Relaxed structures: Cm AlGa3N4(010) [wurtzite (11-20)] on R-3m YOF(0001)

2 cells of AlGa3N4(010) on 9 of YOF(0001), with [102] along [1-210]; the film is strained by +3.7% and −4.3% in the plane and +0.1% along its normal. The learned potential PET-MAD placed the film on the substrate, for up to three pairs of terminations. DFT then relaxed up to 6 Å on each side of the interface, with the rest of the substrate held and the rest of the film rigid, and the same atoms of each slab alone.

The strained slab of Cm AlGa3N4(010) [wurtzite (11-20)] alone (24 Al, 72 Ga and 96 N atoms), relaxed in r2SCAN+rVV10:
192
Lattice="11.3581 0 0 -5.6791 9.8364 0 0 0 30.72" pbc="T T F"
N 1.053 4.822 6.617
N -1.787 9.74 6.618
N 0.801 0.323 6.734
N 8.073 2.342 6.654
N 5.064 2.752 6.695
N -2.038 5.241 6.734
N 5.234 7.261 6.654
N 2.224 7.671 6.695
Al 6.46 1.628 6.9
Ga 3.568 1.722 6.867
Ga -0.603 4.078 6.873
Ga 7.846 4.166 6.864
Al 3.62 6.546 6.9
Ga 0.728 6.64 6.867
Ga -3.443 8.996 6.873
Ga 5.006 9.084 6.864
Al 0.786 1.43 8.222
Ga 9.081 1.816 8.188
N 2.403 2.375 8.239
N -0.587 2.737 8.245
Ga 5.039 3.905 8.211
Ga 2 4.274 8.192
N 6.7 4.856 8.238
Al -2.053 6.348 8.222
Ga 6.241 6.734 8.188
N -0.437 7.294 8.239
N -3.427 7.656 8.245
Ga 2.2 8.823 8.211
Ga -0.84 9.192 8.192
N 3.861 9.774 8.238
N 6.485 0.36 8.267
N 3.645 5.278 8.267
N 0.814 0.372 9.84
Ga 3.402 1.829 9.845
N 8.096 2.38 9.82
N 5.089 2.76 9.835
Ga -0.631 3.894 9.845
Ga 7.675 4.29 9.842
N 1.036 4.852 9.816
N -2.025 5.29 9.84
Ga 0.563 6.747 9.845
N 5.257 7.298 9.82
N 2.25 7.678 9.835
Ga -3.47 8.812 9.846
Ga 4.835 9.208 9.842
N -1.804 9.771 9.816
Al 6.472 1.437 9.854
Al 3.632 6.355 9.854
N 6.496 0.365 11.416
Al 0.792 1.431 11.408
Ga 9.07 1.834 11.402
N 2.405 2.388 11.407
N -0.59 2.748 11.41
Ga 5.051 3.891 11.409
Ga 1.993 4.296 11.401
N 6.707 4.865 11.411
N 3.656 5.284 11.416
Al -2.047 6.349 11.408
Ga 6.23 6.752 11.402
N -0.435 7.306 11.407
N -3.429 7.666 11.41
Ga 2.211 8.809 11.41
Ga -0.847 9.214 11.401
N 3.867 9.783 11.411
N 0.822 0.369 12.986
Al 6.474 1.432 12.986
Ga 3.387 1.833 12.986
N 8.084 2.392 12.986
N 5.085 2.748 12.986
Ga -0.629 3.885 12.986
Ga 7.677 4.299 12.986
N 1.031 4.863 12.986
N -2.017 5.287 12.986
Al 3.634 6.35 12.986
Ga 0.548 6.751 12.986
N 5.245 7.31 12.986
N 2.245 7.667 12.986
Ga -3.469 8.803 12.986
Ga 4.838 9.217 12.986
N -1.808 9.781 12.986
N 6.501 0.369 14.568
Al 0.794 1.432 14.568
Ga 9.066 1.833 14.568
N 2.405 2.392 14.568
N -0.594 2.748 14.568
Ga 5.05 3.885 14.568
Ga 1.998 4.299 14.568
N 6.71 4.863 14.568
N 3.662 5.287 14.568
Al -2.045 6.35 14.568
Ga 6.227 6.751 14.568
N -0.434 7.31 14.568
N -3.433 7.667 14.568
Ga 2.21 8.803 14.568
Ga -0.841 9.217 14.568
N 3.871 9.781 14.568
N 0.822 0.369 16.15
Ga 3.387 1.833 16.149
N 8.084 2.392 16.149
N 5.085 2.748 16.149
Ga -0.629 3.885 16.149
Ga 7.677 4.299 16.15
N 1.031 4.863 16.15
N -2.017 5.287 16.15
Ga 0.548 6.751 16.149
N 5.245 7.31 16.149
N 2.245 7.667 16.149
Ga -3.469 8.803 16.149
Ga 4.838 9.217 16.15
N -1.808 9.781 16.15
Al 6.474 1.432 16.15
Al 3.634 6.35 16.15
N 6.501 0.369 17.732
Al 0.794 1.432 17.732
Ga 9.066 1.833 17.731
N 2.405 2.392 17.731
N -0.594 2.748 17.731
Ga 5.05 3.885 17.731
Ga 1.998 4.299 17.732
N 6.71 4.863 17.732
N 3.662 5.287 17.732
Al -2.045 6.35 17.732
Ga 6.227 6.751 17.731
N -0.434 7.31 17.731
N -3.433 7.667 17.731
Ga 2.21 8.803 17.731
Ga -0.841 9.217 17.732
N 3.871 9.781 17.732
N 0.822 0.369 19.314
Al 6.474 1.432 19.314
Ga 3.387 1.833 19.313
N 8.084 2.392 19.313
N 5.085 2.748 19.313
Ga -0.629 3.885 19.313
Ga 7.677 4.299 19.314
N 1.031 4.863 19.314
N -2.017 5.287 19.314
Al 3.634 6.35 19.314
Ga 0.548 6.751 19.313
N 5.245 7.31 19.313
N 2.245 7.667 19.313
Ga -3.469 8.803 19.313
Ga 4.838 9.217 19.314
N -1.808 9.781 19.314
N 6.495 0.376 20.887
Al 0.797 1.438 20.87
Ga 9.08 1.829 20.868
N 2.42 2.379 20.906
N -0.588 2.758 20.892
Ga 5.048 3.896 20.866
Ga 1.998 4.289 20.873
N 6.721 4.854 20.906
N 3.655 5.294 20.887
Al -2.043 6.356 20.87
Ga 6.241 6.747 20.868
N -0.42 7.297 20.906
N -3.427 7.676 20.892
Ga 2.209 8.814 20.866
Ga -0.841 9.207 20.873
N 3.881 9.772 20.906
N 0.808 0.361 22.459
Al 6.463 1.434 22.495
Ga 3.407 1.816 22.531
N 8.083 2.372 22.483
N 5.094 2.745 22.474
Ga -0.638 3.904 22.508
Ga 7.684 4.274 22.527
N 1.026 4.855 22.482
N -2.032 5.279 22.459
Al 3.624 6.352 22.495
Ga 0.567 6.735 22.531
N 5.243 7.291 22.483
N 2.255 7.663 22.474
Ga -3.477 8.822 22.508
Ga 4.844 9.192 22.527
N -1.814 9.773 22.482
Al 0.787 1.633 23.813
Ga 9.259 1.717 23.835
Ga 5.068 4.093 23.829
Ga 2.173 4.158 23.843
Al -2.053 6.551 23.813
Ga 6.42 6.635 23.835
Ga 2.228 9.012 23.829
Ga -0.667 9.076 23.843
N 6.47 0.333 23.993
N -0.611 2.752 24.029
N 3.631 5.251 23.993
N -3.451 7.67 24.029
N 2.4 2.339 24.071
N 6.729 4.82 24.1
N -0.44 7.257 24.071
N 3.889 9.738 24.1
